Relaxed point defects in Ba3La2Ti2Nb2O15 (P-3m1)

Each is one defect in a periodic cell, named by the atoms that it adds and removes. Nearby atoms may have rearranged, and its site needn't be the most stable one. Unless it was free, the lattice is the bulk crystal's, which may come from another functional.

O in place of one Ti atom (Ba9La6Nb6O46Ti5, charge +4), relaxed in r2SCAN:
72
Lattice="8.4996 4.9073 0 0 9.8145 0 0 0 11.5863" pbc="T T T"
Ba 2.743 4.891 0.14
O 5.669 4.928 0.112
O 0.952 7.145 0.231
O 3.903 12.038 0.185
O 4.452 7.31 0.268
O 2.412 2.262 0.383
O 0.284 5.802 0.358
O 7.903 8.291 0.781
Ti 5.79 13.102 1.181
Ti 2.926 8.334 1.253
O 7.755 7.585 2.007
O 0.243 1.628 2.056
O 4.102 9.411 2.143
O 6.067 11.314 2.096
O 1.431 9.066 2.205
O 7.196 13.765 2.155
O 4.394 3.917 2.331
O 2.882 6.712 2.329
O 1.556 4.21 2.443
La 5.423 6.321 2.412
La 0.123 6.63 2.638
La 2.756 1.872 2.693
Nb 0.038 9.804 3.608
Nb 5.607 10.003 3.561
Nb 2.741 4.947 3.769
O 5.715 8.187 3.986
O 7.058 5.835 4.233
O 4.361 5.783 4.425
O 7.222 10.545 4.364
O 1.45 0.88 4.474
O 8.469 13.107 4.537
O 1.417 5.916 4.629
O 4.291 10.799 4.56
O 2.859 3.3 4.663
Ba 2.858 8.235 4.924
Ba 8.431 8.193 4.883
Ba 5.645 3.358 4.977
Ba 5.607 6.569 6.588
Ba 2.792 1.671 6.709
Ba 8.452 11.464 6.679
O 6.918 4.172 7.12
O 8.467 6.595 7.057
O 6.998 8.869 7.086
O 4.13 9.071 7.117
O 1.268 4.143 7.178
O 2.894 6.581 7.156
O 1.396 8.957 7.171
O 5.795 11.516 7.242
O 4.188 4.022 7.26
Nb 8.421 4.93 7.92
Nb 2.737 4.933 8.03
Nb 5.628 9.797 7.967
La 2.79 8.141 9.042
La 8.415 8.087 8.952
La 5.621 3.409 9.107
O 1.312 0.878 9.329
O 4.317 10.829 9.332
O 8.335 13.087 9.274
O 2.579 3.236 9.444
O 6.991 5.828 9.356
O 1.412 5.935 9.401
O 5.346 8.123 9.358
O 7.239 10.235 9.398
O 4.192 5.636 9.483
Ti 2.799 11.358 10.197
Ti 8.309 11.504 10.214
Ti 5.5 6.517 10.422
O 2.724 9.33 11.216
O 6.63 12.3 11.17
O 7.456 7.45 11.279
Ba 5.622 9.789 11.522
Ba 8.484 14.709 11.533

O in place of one Ti atom (Ba9La6Nb6O46Ti5, charge -2), loosely relaxed in r2SCAN:
72
Lattice="8.4996 4.9073 0 0 9.8145 0 0 0 11.5863" pbc="T T T"
Ba 2.664 4.871 0.022
Ba 8.492 5.014 0.012
O 5.517 5.022 0.052
O 4.081 2.523 0.224
O 2.774 10.027 0.229
O 8.457 10.468 0.323
O 6.785 7.112 0.511
O 7.585 8.255 0.957
Ti 5.648 3.307 1.132
Ti 2.787 8.182 1.122
O 3.037 6.505 2.117
O 4.35 8.898 2.148
O 5.901 11.401 2.142
O 7.202 13.765 2.123
O 0.438 1.337 2.229
O 1.749 3.952 2.249
O 7.161 8.565 2.306
La 2.656 1.77 2.389
O 4.502 4.069 2.431
O 1.514 8.679 2.398
La 5.508 6.5 2.535
La 8.45 11.509 2.496
Nb 5.574 9.821 3.522
Nb 2.806 4.852 3.624
Nb 0.045 9.818 3.6
O 7.152 10.515 4.342
O 1.364 5.796 4.392
O 7.03 5.772 4.356
O 5.618 8.168 4.45
O 4.197 10.711 4.374
O 4.273 5.786 4.496
O 8.391 12.998 4.476
O 2.831 3.234 4.578
O 1.478 10.551 4.579
Ba 8.471 8.148 4.837
Ba 5.662 3.291 4.891
Ba 2.801 8.148 4.913
Ba 5.628 6.557 6.683
Ba 2.831 11.418 6.736
Ba 8.459 11.424 6.663
O 4.238 4.098 7.027
O 1.347 8.933 7.024
O 7.048 8.962 7.061
O 0.048 1.716 7.195
O 1.318 4.077 7.16
O 6.945 4.168 7.206
O 2.793 6.603 7.182
O 5.713 11.5 7.165
O 4.153 8.976 7.301
Nb 2.811 4.874 7.972
Nb 8.497 14.703 7.999
Nb 5.666 9.815 8.054
La 5.569 3.261 9.133
La 8.406 8.165 9.082
O 4.421 5.729 9.207
La 2.653 8.097 9.182
O 1.742 10.399 9.23
O 3.112 3.283 9.291
O 0.06 8.199 9.275
O 7.297 10.509 9.301
O 1.476 5.757 9.415
O 5.933 8.192 9.431
O 7.221 5.887 9.466
O 4.465 10.779 9.46
Ti 5.541 6.535 10.416
Ti 2.785 1.649 10.479
Ti 8.43 11.513 10.456
O 1.276 2.526 10.975
O 6.811 12.475 11.199
O 4.098 7.501 11.253
O 1.469 7.614 11.462
Ba 5.678 9.858 11.585

O in place of one Ti atom (Ba9La6Nb6O46Ti5, charge -4), loosely relaxed in r2SCAN:
72
Lattice="8.4996 4.9073 0 0 9.8145 0 0 0 11.5863" pbc="T T T"
Ba 2.715 4.889 0.043
Ba 5.862 9.714 0.098
O 5.702 5.144 0.256
O 2.902 10.062 0.325
O 0.081 5.573 0.352
Ti 5.677 3.287 1.134
Ti 2.812 8.235 1.097
O 7.022 8.083 1.915
O 2.876 6.5 2.142
O 5.712 11.46 2.116
O 0.461 1.3 2.18
O 7.229 13.692 2.182
O 1.763 3.878 2.284
O 1.497 8.701 2.313
O 4.315 8.882 2.308
La 2.695 1.73 2.448
O 4.446 4.047 2.365
La 5.421 6.502 2.4
La 8.461 11.513 2.525
O 7.369 9.291 2.628
Nb 0.017 0.019 3.558
Nb 2.769 4.858 3.609
Nb 5.587 9.824 3.644
O 7.003 5.799 4.281
O 1.292 5.724 4.421
O 4.251 5.839 4.418
O 4.143 10.767 4.394
O 0.053 8.136 4.482
O 1.438 10.641 4.546
O 6.982 10.807 4.535
O 2.869 3.282 4.621
O 5.677 8.212 4.578
Ba 5.655 3.299 4.849
Ba 2.785 8.181 4.874
Ba 8.46 8.164 4.869
Ba 2.818 1.633 6.705
Ba 5.683 6.542 6.664
Ba 8.471 11.434 6.689
O 7.134 4.126 6.867
O 4.216 9.162 6.952
O 1.411 4.129 7.067
O 4.349 4.168 7.052
O 1.482 8.974 7.098
O 2.898 6.646 7.249
O 7.123 8.956 7.176
O 0.047 1.715 7.323
O 5.732 11.557 7.353
Nb 2.887 4.892 7.994
Nb 5.622 9.769 8.026
Nb 8.461 14.631 7.963
O 5.291 7.904 9.035
O 2.973 3.032 9.08
O 0.012 8.005 9.119
La 2.815 8.235 9.137
La 0.116 3.34 9.18
La 5.586 3.301 9.244
O 6.901 5.358 9.278
O 1.383 5.546 9.41
O 1.594 10.365 9.389
O 4.228 5.436 9.466
O 7.22 10.344 9.477
O 4.335 10.417 9.485
Ti 5.632 6.549 10.409
Ti 8.462 11.463 10.43
Ti 2.838 11.446 10.471
O 7.137 7.439 10.855
O 1.468 2.542 11.166
O 1.631 7.674 11.288
O 6.963 12.5 11.255
O 4.297 2.639 11.472
O 4.323 7.456 11.536
Ba 8.473 5.072 11.551

O in place of one Ti atom (Ba9La6Nb6O46Ti5, charge +3, atomic moments summing to 0.9 μB), loosely relaxed in r2SCAN:
72
Lattice="8.4996 4.9073 0 0 9.8145 0 0 0 11.5863" pbc="T T T"
Ba 0.013 0.023 0.047
Ba 2.767 4.9 0.133
O 5.702 4.953 0.056
O 3.993 12.111 0.081
O 0.966 7.116 0.221
O 4.47 7.306 0.213
O 0.289 5.778 0.326
O 2.523 2.277 0.381
O 7.936 8.409 0.837
Ti 5.769 13.064 1.204
Ti 2.939 8.274 1.264
O 7.101 8.419 1.885
O 4.091 9.402 2.135
O 6.052 11.346 2.099
O 7.122 13.815 2.176
O 0.322 1.411 2.255
O 4.37 3.905 2.276
O 3.04 6.622 2.302
O 1.469 8.793 2.265
O 1.54 4.224 2.406
La 5.554 6.317 2.439
La 0.124 6.616 2.645
La 2.635 1.797 2.718
Nb 5.606 9.951 3.534
Nb 0.035 0.046 3.624
Nb 2.781 4.919 3.709
O 5.644 8.151 4.077
O 4.406 5.7 4.412
O 7.057 5.781 4.409
O 7.209 10.494 4.358
O 4.318 10.774 4.542
O 8.441 13.028 4.466
O 2.836 3.262 4.621
O 1.465 5.88 4.605
O 1.508 10.551 4.585
Ba 8.436 8.181 4.813
Ba 2.847 8.199 4.906
Ba 5.668 3.329 4.964
Ba 5.606 6.559 6.577
Ba 8.46 11.477 6.632
Ba 2.808 1.66 6.694
O 0 1.691 7.061
O 1.259 4.16 7.142
O 2.905 6.579 7.141
O 7.009 8.873 7.051
O 4.135 9.06 7.104
O 6.904 4.19 7.158
O 1.397 8.94 7.214
O 4.174 3.993 7.268
O 5.811 11.518 7.254
Nb 8.424 4.937 7.943
Nb 5.639 9.78 7.948
Nb 2.727 4.933 8.007
La 8.411 8.099 8.919
La 5.636 3.395 9.118
La 2.813 8.145 9.054
O 5.392 8.148 9.347
O 4.264 10.824 9.28
O 8.305 13.117 9.305
O 1.298 0.876 9.359
O 2.503 3.249 9.435
O 4.214 5.632 9.446
O 7.057 5.911 9.382
O 1.424 5.972 9.373
O 7.243 10.247 9.387
Ti 2.782 11.375 10.183
Ti 8.31 11.517 10.21
Ti 5.498 6.477 10.427
O 2.72 9.327 11.233
O 6.642 12.292 11.169
O 7.515 7.564 11.403
Ba 5.563 9.821 11.501

O in place of one Ti atom (Ba9La6Nb6O46Ti5, charge -1, atomic moments summing to 0.9 μB), loosely relaxed in r2SCAN:
72
Lattice="8.4996 4.9073 0 0 9.8145 0 0 0 11.5863" pbc="T T T"
Ba 2.677 4.881 0.013
Ba 8.485 4.991 0.031
O 4.142 2.589 0.138
O 5.618 5.173 0.167
O 2.819 10.053 0.242
O 8.428 10.426 0.276
O 6.908 7.448 0.573
Ti 5.647 3.273 1.138
Ti 2.796 8.178 1.126
O 7.863 8.261 1.125
O 2.996 6.514 2.121
O 4.48 8.818 2.106
O 5.833 11.393 2.123
O 7.255 13.689 2.144
O 1.787 3.91 2.216
O 0.293 1.369 2.262
O 7.414 8.831 2.284
La 2.566 1.716 2.405
O 4.531 4.101 2.422
O 1.599 8.8 2.407
La 5.474 6.456 2.527
La 8.447 11.502 2.483
Nb 5.531 9.81 3.532
Nb 2.799 4.822 3.613
Nb 8.499 14.703 3.622
O 7.113 10.538 4.314
O 1.334 5.731 4.375
O 6.971 5.703 4.386
O 5.673 8.143 4.415
O 4.134 10.645 4.377
O 4.242 5.802 4.475
O 8.443 12.969 4.479
O 2.846 3.205 4.558
O 1.426 10.58 4.576
Ba 2.77 8.129 4.916
Ba 8.454 8.138 4.888
Ba 5.65 13.073 4.89
Ba 5.616 6.535 6.665
Ba 2.803 11.403 6.731
Ba 8.436 11.418 6.66
O 4.22 4.087 7.016
O 1.331 8.937 7.035
O 1.296 4.088 7.14
O 7.046 8.957 7.054
O 5.685 11.48 7.147
O 0.027 1.713 7.214
O 6.925 4.151 7.239
O 2.805 6.602 7.206
O 4.135 8.962 7.253
Nb 2.792 4.855 7.962
Nb 5.641 9.783 8.023
Nb 8.478 14.7 8.012
La 8.4 8.164 9.073
La 5.538 13.003 9.112
O 4.431 5.641 9.236
La 2.649 8.116 9.168
O 1.712 10.403 9.249
O 3.045 3.254 9.262
O 0.086 8.209 9.297
O 7.265 10.547 9.28
O 1.466 5.762 9.411
O 5.912 8.182 9.402
O 4.427 10.745 9.425
O 7.228 5.909 9.509
Ti 5.523 6.498 10.379
Ti 8.421 11.507 10.424
Ti 2.758 1.649 10.468
O 1.267 2.514 11.02
O 4.131 7.503 11.248
O 6.824 12.505 11.204
O 1.473 7.603 11.506
Ba 5.65 9.883 11.536

O in place of one Ti atom (Ba9La6Nb6O46Ti5, charge -3, atomic moments summing to 0.9 μB), loosely relaxed in r2SCAN:
72
Lattice="8.4996 4.9073 0 0 9.8145 0 0 0 11.5863" pbc="T T T"
Ba 5.785 9.769 0.019
Ba 2.725 4.897 0.064
O 5.698 5.15 0.295
O 0.039 5.562 0.343
O 2.935 10.056 0.323
Ti 5.687 3.299 1.124
Ti 2.823 8.238 1.098
O 7.386 8.111 1.696
O 5.799 11.403 2.116
O 0.287 1.363 2.206
O 2.879 6.529 2.166
O 4.498 8.79 2.211
O 7.284 13.655 2.17
O 1.759 3.908 2.28
La 2.569 1.736 2.4
O 4.483 4.052 2.398
La 5.424 6.489 2.434
O 1.6 8.852 2.376
O 7.401 9.175 2.534
La 8.486 11.512 2.503
Nb 2.781 4.843 3.639
Nb 8.483 4.91 3.602
Nb 5.557 9.846 3.616
O 6.952 5.747 4.312
O 4.07 10.698 4.334
O 1.302 5.709 4.435
O 4.248 5.852 4.43
O 0.042 8.107 4.485
O 5.712 8.198 4.505
O 7.02 10.725 4.476
O 1.377 0.862 4.563
O 2.871 3.252 4.616
Ba 5.649 3.28 4.865
Ba 2.773 8.166 4.884
Ba 8.458 8.175 4.962
Ba 2.8 1.642 6.738
Ba 5.66 6.544 6.669
Ba 8.479 11.435 6.705
O 7.11 4.107 6.923
O 4.211 9.148 6.93
O 1.393 4.128 7.104
O 4.332 4.159 7.053
O 1.475 8.993 7.092
O 7.124 8.955 7.179
O 0.032 1.729 7.34
O 2.881 6.654 7.275
O 5.715 11.548 7.298
Nb 2.881 4.895 8.003
Nb 5.611 9.769 7.996
Nb 8.464 14.646 7.975
O 5.301 7.917 9.037
O 2.958 3.053 9.122
O 0.053 8.033 9.141
La 0.097 3.342 9.208
La 5.589 3.308 9.209
La 2.801 8.245 9.158
O 6.912 5.374 9.312
O 1.391 5.561 9.436
O 1.586 10.38 9.399
O 4.33 10.443 9.449
O 7.218 10.374 9.433
O 4.241 5.42 9.463
Ti 5.617 6.559 10.405
Ti 8.449 11.467 10.427
Ti 2.827 1.645 10.47
O 7.106 7.467 10.892
O 1.469 2.529 11.226
O 6.942 12.51 11.235
O 1.587 7.674 11.373
O 4.301 2.626 11.513
O 4.264 7.451 11.474
Ba 8.464 5.062 11.554

O in place of one Nb atom (Ba9La6Nb5O46Ti6, charge -3), loosely relaxed in r2SCAN:
72
Lattice="8.4996 4.9073 0 0 9.8145 0 0 0 11.5863" pbc="T T T"
O 1.358 7.248 0.08
O 7.018 7.343 0.066
Ba 0.028 0.017 0.16
O 1.528 2.375 0.235
O 7.155 12.066 0.181
Ti 0.033 3.378 1.18
Ti 2.922 8.149 1.179
Ti 5.579 12.998 1.171
O 7.192 9.406 1.999
O 6.931 4.033 2.138
O 4.258 4.155 2.115
O 1.334 4.43 2.123
O 3.159 6.594 2.172
O 1.563 8.851 2.215
O 4.259 9.081 2.157
O 5.446 11.521 2.276
O 8.36 6.898 2.354
La 5.923 6.202 2.514
La 8.427 11.764 2.463
La 2.644 11.213 2.667
Nb 2.827 5.016 3.513
Nb 5.773 9.759 3.508
O 5.917 8.002 4.216
O 2.822 3.329 4.344
O 4.354 5.714 4.415
O 1.438 5.986 4.354
O 7.198 10.673 4.367
O 4.396 10.507 4.538
O 1.819 10.767 4.495
O 8.265 14.569 4.545
O 6.945 5.403 4.579
O 8.188 13.097 4.55
Ba 0.077 3.027 4.865
Ba 2.72 8.298 4.887
Ba 5.546 12.99 4.901
Ba 5.653 6.494 6.703
Ba 8.488 11.403 6.674
Ba 2.851 11.423 6.751
O 2.908 6.513 6.986
O 0.058 1.597 7.103
O 1.325 4.109 7.107
O 4.205 8.927 7.12
O 7.13 8.91 7.12
O 5.691 11.455 7.066
O 4.246 3.934 7.24
O 6.988 4.062 7.24
O 1.456 8.847 7.355
Nb 2.807 4.917 7.981
Nb 5.681 9.782 7.954
Nb 8.473 14.684 8.076
La 0.02 3.174 9.124
O 1.447 6.085 9.212
La 2.999 8.072 9.183
O 4.123 10.742 9.21
La 5.697 12.957 9.165
O 4.277 5.789 9.252
O 7.089 5.972 9.284
O 5.632 8.252 9.343
O 7.006 10.809 9.281
O 1.306 0.96 9.423
O 2.521 3.336 9.396
O 8.233 13.201 9.547
Ti 0.014 6.538 10.499
Ti 5.707 6.514 10.5
Ti 2.798 11.427 10.483
O 0.064 4.709 11.128
O 4.352 12.317 11.326
O 5.722 4.867 11.416
O 4.192 7.365 11.387
O 2.837 9.739 11.409
Ba 2.851 4.905 11.535
Ba 5.651 9.814 11.521

O in place of one Nb atom (Ba9La6Nb5O46Ti6, charge -5), loosely relaxed in r2SCAN:
72
Lattice="8.4996 4.9073 0 0 9.8145 0 0 0 11.5863" pbc="T T T"
Ba 2.863 4.876 0.04
Ba 0.044 9.79 0.05
O 7.232 12.133 0.062
O 1.632 2.315 0.183
O 4.528 7.227 0.24
Ti 0 3.306 1.205
Ti 2.898 8.17 1.16
Ti 5.681 13.021 1.169
O 6.996 4.078 2.035
O 4.055 9.389 2.036
O 4.31 4.128 2.101
O 6.95 8.838 2.08
O 1.493 8.88 2.076
O 1.296 4.22 2.227
O 8.478 6.677 2.166
O 2.89 6.618 2.278
O 5.841 11.5 2.266
La 6.04 6.298 2.646
La 2.438 11.219 2.731
La 8.471 11.776 2.699
Nb 5.582 9.77 3.517
Nb 2.925 4.964 3.558
O 5.076 8.12 4.16
O 2.908 3.251 4.362
O 7.192 5.28 4.407
O 7.148 10.285 4.448
O 4.414 5.569 4.488
O 1.517 5.724 4.531
O 4.309 10.747 4.473
O 8.376 12.734 4.505
O 1.613 10.689 4.56
O 6.893 6.673 4.654
Ba 0.265 3.28 4.929
Ba 2.549 8.293 4.906
Ba 5.74 13.038 4.907
Ba 2.881 11.448 6.687
Ba 8.488 11.36 6.701
Ba 5.601 6.519 6.755
O 2.909 6.506 7.036
O 5.767 11.404 7.031
O 0.114 1.629 7.098
O 4.21 8.968 7.065
O 1.409 4.042 7.153
O 7.047 13.815 7.171
O 7.139 8.837 7.315
O 1.495 8.868 7.34
O 4.344 3.97 7.367
Nb 2.83 4.911 8.038
Nb 8.471 4.899 7.999
Nb 5.631 9.785 7.99
La 0.059 3.148 9.183
O 1.366 5.924 9.167
O 6.999 5.905 9.151
La 2.851 8.089 9.194
O 4.212 10.832 9.157
La 5.777 12.947 9.219
O 7.038 10.748 9.333
O 1.32 0.964 9.389
O 4.119 5.889 9.419
O 5.395 8.232 9.413
O 8.328 13.159 9.446
O 2.591 3.331 9.454
Ti 0.034 6.51 10.487
Ti 5.692 6.516 10.507
Ti 2.832 11.433 10.492
O 2.925 9.606 11.211
O 0.113 4.764 11.301
O 5.772 4.753 11.272
O 7.265 7.335 11.336
O 1.598 7.296 11.408
O 4.397 12.219 11.381
Ba 5.692 9.798 11.554

O in place of one Nb atom (Ba9La6Nb5O46Ti6, charge -2, atomic moments summing to 0.9 μB), loosely relaxed in r2SCAN:
72
Lattice="8.4996 4.9073 0 0 9.8145 0 0 0 11.5863" pbc="T T T"
O 1.33 7.232 0.12
O 6.976 7.331 0.135
Ba 0.014 9.82 0.148
O 7.149 12.058 0.203
O 1.539 2.364 0.274
Ti 0.026 3.38 1.178
Ti 2.918 8.137 1.167
Ti 5.578 12.996 1.161
O 7.189 9.434 2.021
O 4.24 4.169 2.086
O 1.323 4.454 2.111
O 4.264 9.066 2.134
O 6.911 4.007 2.189
O 3.121 6.606 2.211
O 1.574 8.908 2.202
O 5.337 11.513 2.246
O 8.378 6.908 2.376
La 8.479 11.728 2.415
La 5.956 6.208 2.477
La 2.638 11.187 2.538
Nb 2.846 4.975 3.502
Nb 5.736 9.787 3.492
O 5.909 8.024 4.201
O 2.804 3.242 4.269
O 7.142 10.761 4.34
O 4.395 5.658 4.4
O 1.449 5.931 4.369
O 4.3 10.51 4.491
O 1.673 10.697 4.489
O 7.126 5.437 4.61
O 8.322 13.201 4.583
Ba 0.085 3.128 4.859
Ba 2.794 8.252 4.861
Ba 5.574 12.997 4.877
O 8.33 14.572 4.95
Ba 0.002 6.504 6.69
Ba 5.663 6.503 6.71
Ba 2.837 11.409 6.739
O 2.919 6.52 6.995
O 5.688 11.453 7.049
O 0.056 1.609 7.101
O 1.322 4.122 7.115
O 4.21 8.93 7.106
O 7.131 8.92 7.103
O 4.228 3.915 7.204
O 6.97 4.075 7.26
O 1.454 8.855 7.353
Nb 5.684 9.787 7.943
Nb 2.823 4.912 7.976
Nb 8.475 14.696 8.08
La 0.022 3.184 9.1
O 4.302 5.747 9.248
O 1.452 6.09 9.228
La 3.002 8.083 9.163
O 4.112 10.737 9.192
La 5.688 12.969 9.157
O 7.108 5.985 9.311
O 5.629 8.24 9.337
O 7.003 10.809 9.279
O 1.303 0.956 9.423
O 2.519 3.328 9.387
O 8.237 13.191 9.545
Ti 0.009 6.532 10.482
Ti 5.703 6.51 10.499
Ti 2.803 11.427 10.46
O 0.05 4.692 11.127
O 4.341 12.315 11.313
O 5.726 4.866 11.433
O 4.166 7.352 11.379
O 2.839 9.749 11.416
Ba 2.842 4.907 11.522
Ba 5.655 9.81 11.513

O in place of one Nb atom (Ba9La6Nb5O46Ti6, charge -4, atomic moments summing to 0.9 μB), loosely relaxed in r2SCAN:
72
Lattice="8.4996 4.9073 0 0 9.8145 0 0 0 11.5863" pbc="T T T"
Ba 2.84 4.884 0.008
Ba 0.022 9.788 0.073
O 7.277 12.162 0.142
O 1.638 2.332 0.214
O 4.561 7.229 0.281
Ti 0.005 3.306 1.194
Ti 2.886 8.171 1.151
Ti 5.655 13.023 1.173
O 4.193 4.029 2.055
O 6.858 4.191 2.102
O 6.916 8.821 2.072
O 1.486 8.861 2.08
O 4.062 9.343 2.095
O 1.256 4.251 2.244
O 8.438 6.681 2.167
O 2.939 6.608 2.285
O 5.833 11.499 2.277
La 5.925 6.414 2.425
La -0.001 6.835 2.669
La 2.434 11.213 2.704
Nb 5.595 9.765 3.531
Nb 2.942 4.932 3.554
O 5.252 8.062 4.219
O 2.889 3.232 4.377
O 4.53 5.503 4.377
O 7.157 10.322 4.432
O 4.296 10.71 4.489
O 8.423 12.716 4.492
O 7.536 5.215 4.598
O 1.566 5.711 4.551
O 7.002 6.447 4.576
O 1.556 10.687 4.552
Ba 0.22 3.309 4.922
Ba 2.573 8.295 4.886
Ba 5.789 13.017 4.861
Ba 5.602 6.563 6.745
Ba 8.489 11.387 6.713
Ba 2.868 11.46 6.694
O 2.902 6.524 7.031
O 5.739 11.425 7.032
O 0.075 1.647 7.102
O 1.413 4.039 7.138
O 4.229 8.957 7.055
O 7.058 13.804 7.171
O 1.503 8.904 7.341
O 7.144 8.879 7.334
O 4.345 4.012 7.36
Nb 2.818 4.931 8.03
Nb 8.467 4.913 8.001
Nb 5.615 9.812 7.994
O 6.956 5.868 9.143
O 4.151 10.779 9.148
La 0.061 3.167 9.186
O 1.335 5.897 9.168
La 2.847 8.123 9.196
La 5.754 12.995 9.204
O 1.273 0.977 9.417
O 2.602 3.32 9.443
O 4.093 5.914 9.424
O 5.402 8.232 9.419
O 6.986 10.804 9.366
O 8.333 13.163 9.457
Ti 0.013 6.534 10.482
Ti 5.688 6.521 10.476
Ti 2.826 11.444 10.488
O 2.918 9.616 11.247
O 0.083 4.764 11.303
O 5.748 4.762 11.293
O 7.258 7.315 11.341
O 4.413 12.208 11.348
O 1.615 7.295 11.406
Ba 5.681 9.808 11.553

Ba in place of one O atom (Ba10La6Nb6O44Ti6, charge +4), loosely relaxed in r2SCAN:
72
Lattice="8.4996 4.9073 0 0 9.8145 0 0 0 11.5863" pbc="T T T"
O 1.182 7.345 0.134
O 6.923 7.389 0.089
Ba 5.666 9.795 0.117
O 3.963 2.48 0.303
Ti 5.654 3.285 1.098
Ti 2.824 8.156 1.136
Ti 8.488 8.169 1.145
O 1.556 3.796 2.122
O 7.248 13.575 2.088
O 4.528 4.338 2.247
O 8.272 6.539 2.226
O 2.707 6.563 2.17
O 4.369 8.753 2.178
O 1.612 9.169 2.165
O 7.296 9.182 2.261
O 5.564 11.448 2.262
La 0.065 6.512 2.399
La 5.731 6.511 2.444
La 2.939 11.369 2.398
Nb 2.936 4.914 3.518
Nb 0.005 9.715 3.516
Nb 5.708 9.8 3.531
O 3.014 3.185 4.316
O 6.967 5.504 4.34
O 1.345 5.578 4.285
O 0.137 8.022 4.322
Ba 0.338 3.102 4.383
O 4.227 5.881 4.435
O 5.858 8.092 4.435
O 4.196 10.491 4.414
O 1.425 10.614 4.387
O 7.059 10.615 4.589
Ba 2.867 8.188 4.898
Ba 5.687 12.972 4.886
Ba 6.971 8.949 6.52
Ba 2.811 1.624 6.612
Ba 5.401 6.192 6.678
Ba 0.104 6.835 6.689
O 8.328 6.735 7.064
O 1.4 9.067 7.095
O 4.091 3.939 7.185
O 6.999 4.138 7.213
O 1.052 4.23 7.2
O 2.804 6.57 7.193
O 5.817 11.367 7.191
O 4.224 9.136 7.421
Nb 2.639 4.841 8.03
Nb 8.485 5.087 7.963
Nb 5.409 10.134 8.529
La 2.61 8.106 9.139
O 7.339 10.329 9.129
La 5.738 3.592 9.227
O 5.828 8.191 9.248
O 4.408 5.637 9.266
O 1.538 10.603 9.268
O 8.483 13.043 9.313
O 2.52 3.324 9.432
O 7.163 5.828 9.402
O 1.528 5.947 9.435
La 8.494 8.139 9.523
O 4.399 11.227 9.593
Ti 5.604 6.618 10.417
Ti 8.472 11.492 10.433
Ti 2.698 1.672 10.581
O 4.093 7.383 11.341
O 6.835 12.179 11.297
O 1.2 2.337 11.503
O 5.674 4.85 11.5
O 8.499 9.716 11.502
O 2.857 9.79 11.469
Ba 2.838 4.939 11.581
Ba 8.462 14.683 11.573

La in place of one O atom (Ba9La7Nb6O44Ti6, charge +1), loosely relaxed in r2SCAN:
72
Lattice="8.4996 4.9073 0 0 9.8145 0 0 0 11.5863" pbc="T T T"
Ba 2.832 5.029 0.036
O 6.992 12.295 0.052
Ba 8.161 5.064 0.201
O 5.593 5.18 0.221
O 1.519 2.366 0.305
O 1.184 7.314 0.344
Ti 0.022 3.324 1.139
Ti 5.642 13.033 1.198
Ti 2.884 8.134 1.426
O 4.185 4.052 2.234
O 4.452 8.721 2.245
O 1.624 9.335 2.197
O 7.205 9.289 2.163
O 5.365 11.451 2.158
O 1.371 4.032 2.326
O 2.768 6.501 2.345
O 8.159 6.626 2.322
O 7.034 13.769 2.327
La 2.816 1.758 2.5
La 0.041 6.459 2.474
La 5.68 6.443 2.566
Nb 0.025 0.02 3.616
Nb 5.71 9.793 3.569
Nb 2.846 4.868 3.666
O 0.208 8.107 4.338
O 4.356 5.727 4.439
O 5.859 8.117 4.421
O 4.166 10.545 4.355
O 7.07 10.793 4.412
O 1.409 0.939 4.47
O 2.909 3.19 4.522
O 7.042 5.603 4.533
O 1.337 5.671 4.458
Ba 2.899 8.163 4.802
Ba 0.026 3.264 4.902
Ba 5.679 13.04 4.936
Ba 5.837 6.424 6.641
Ba 0.062 6.562 6.631
Ba 2.872 11.363 6.651
O 2.935 6.322 6.809
O 4.43 9.011 6.875
O 1.359 3.977 7.081
O 1.546 8.948 7.137
O 7.241 9.079 7.15
O 8.469 6.56 7.213
O 5.669 11.537 7.181
O 7.139 13.845 7.199
O 4.281 3.859 7.304
Nb 2.782 4.75 7.98
Nb 5.785 9.857 7.988
Nb 0.127 9.777 8.083
La 3.347 7.771 8.397
La 5.865 13.127 9.148
O 1.408 6.001 9.228
O 5.687 8.144 9.215
La 8.457 8.11 9.154
O 4.266 5.687 9.306
O 6.921 5.677 9.391
O 3.926 10.496 9.397
O 7.012 10.763 9.381
O 1.169 1.075 9.538
O 2.407 3.447 9.468
O 8.397 13.209 9.547
Ti 2.865 1.914 10.489
Ti 0.04 6.551 10.487
Ti 5.637 6.56 10.455
La 2.162 8.941 10.52
O 4.338 2.672 11.347
O 0.086 4.829 11.441
O 3.997 7.567 11.385
O 7.086 7.472 11.481
Ba 5.667 9.824 11.551
